Relaxed crystal structures

Mg2GeS3 (P-3m1), relaxed in HSE06+D3:
{"group": "P-3m1", "cell": {"a": 3.682, "c": 18.044}, "sites": [["Mg", "1a", 0, 0, 0], ["Mg", "1b", 0, 0, 0.5], ["S", "2d", "1/3", "2/3", 0.0804], ["Ge", "2d", "1/3", "2/3", 0.8308], ["S", "2c", 0, 0, 0.2577], ["Mg", "2d", "1/3", "2/3", 0.338], ["S", "2d", "1/3", "2/3", 0.581]]}

GeS2 (P-3m1), relaxed in HSE06+D3:
{"group": "P-3m1", "cell": {"a": 3.375, "c": 22.806}, "sites": [["Ge", "1a", 0, 0, 0], ["Ge", "1b", 0, 0, 0.5], ["S", "2d", "1/3", "2/3", 0.0599], ["S", "2c", 0, 0, 0.1899], ["Ge", "2d", "1/3", "2/3", 0.7502], ["S", "2d", "1/3", "2/3", 0.3098], ["S", "2d", "1/3", "2/3", 0.56]]}

Mg5GeS6 (P-3m1), relaxed in HSE06+D3:
{"group": "P-3m1", "cell": {"a": 3.649, "c": 17.888}, "sites": [["Ge", "1a", 0, 0, 0], ["Mg", "1b", 0, 0, 0.5], ["S", "2d", "1/3", "2/3", 0.09], ["Mg", "2d", "1/3", "2/3", 0.8284], ["S", "2c", 0, 0, 0.2536], ["Mg", "2d", "1/3", "2/3", 0.3358], ["S", "2d", "1/3", "2/3", 0.5821]]}

Mg2GeS3 (P-3m1), relaxed in r2SCAN:
{"group": "P-3m1", "cell": {"a": 3.74, "c": 18.376}, "sites": [["Mg", "1a", 0, 0, 0], ["Mg", "1b", 0, 0, 0.5], ["S", "2d", "1/3", "2/3", 0.0802], ["Ge", "2d", "1/3", "2/3", 0.8309], ["S", "2c", 0, 0, 0.2576], ["Mg", "2d", "1/3", "2/3", 0.3378], ["S", "2d", "1/3", "2/3", 0.5811]]}

Mg4SnGeS6 (P-3m1), relaxed in HSE06+D3:
{"group": "P-3m1", "cell": {"a": 3.712, "c": 18.46}, "sites": [["Ge", "1a", 0, 0, 0], ["Sn", "1b", 0, 0, 0.5], ["S", "2d", "1/3", "2/3", 0.0861], ["Mg", "2d", "1/3", "2/3", 0.8358], ["S", "2c", 0, 0, 0.2431], ["Mg", "2d", "1/3", "2/3", 0.3221], ["S", "2d", "1/3", "2/3", 0.6007]]}

MgGeS2 (P-3m1), relaxed in HSE06+D3:
{"group": "P-3m1", "cell": {"a": 3.698, "c": 18.144}, "sites": [["Ge", "1a", 0, 0, 0], ["Mg", "1b", 0, 0, 0.5], ["S", "2d", "1/3", "2/3", 0.0858], ["Ge", "2d", "1/3", "2/3", 0.8287], ["S", "2c", 0, 0, 0.2594], ["Mg", "2d", "1/3", "2/3", 0.3392], ["S", "2d", "1/3", "2/3", 0.5804]]}

Mg3SnGe2S6 (P-3m1), relaxed in HSE06+D3:
{"group": "P-3m1", "cell": {"a": 3.732, "c": 18.508}, "sites": [["Sn", "1a", 0, 0, 0], ["Mg", "1b", 0, 0, 0.5], ["S", "2d", "1/3", "2/3", 0.0977], ["Ge", "2d", "1/3", "2/3", 0.8194], ["S", "2c", 0, 0, 0.2654], ["Mg", "2d", "1/3", "2/3", 0.3433], ["S", "2d", "1/3", "2/3", 0.5785]]}

Mg3Ge3Se4S2 (P-3m1), relaxed in HSE06+D3:
{"group": "P-3m1", "cell": {"a": 3.802, "c": 18.693}, "sites": [["Ge", "1a", 0, 0, 0], ["Mg", "1b", 0, 0, 0.5], ["Se", "2d", "1/3", "2/3", 0.0875], ["Ge", "2d", "1/3", "2/3", 0.8255], ["Se", "2c", 0, 0, 0.2639], ["Mg", "2d", "1/3", "2/3", 0.3469], ["S", "2d", "1/3", "2/3", 0.5768]]}

Mg2GeS3 (P21/c), relaxed in HSE06+D3:
{"group": "P2_1/c", "cell": {"a": 5.219, "b": 11.022, "c": 7.347, "beta": 90.1}, "sites": [["Ge", "4e", 0.2611, 0.086, 0.1305], ["Mg", "4e", 0.2482, 0.4178, 0.1239], ["Mg", "4e", 0.2516, 0.7552, 0.1236], ["S", "4e", 0.7341, 0.0878, 0.1352], ["S", "4e", 0.7491, 0.4129, 0.1187], ["S", "4e", 0.7535, 0.7508, 0.1252]]}

Mg2GeS3 (P21/m), relaxed in HSE06+D3:
{"group": "P2_1/m", "cell": {"a": 3.729, "b": 3.655, "c": 15.46, "beta": 94.74}, "sites": [["Ge", "2e", 0.3302, 0.25, 0.4185], ["S", "2e", 0.3415, 0.25, 0.2486], ["Mg", "2e", 0.277, 0.25, 0.0829], ["S", "2e", 0.2225, 0.25, 0.9184], ["Mg", "2e", 0.1642, 0.25, 0.755], ["S", "2e", 0.0875, 0.25, 0.5952]]}
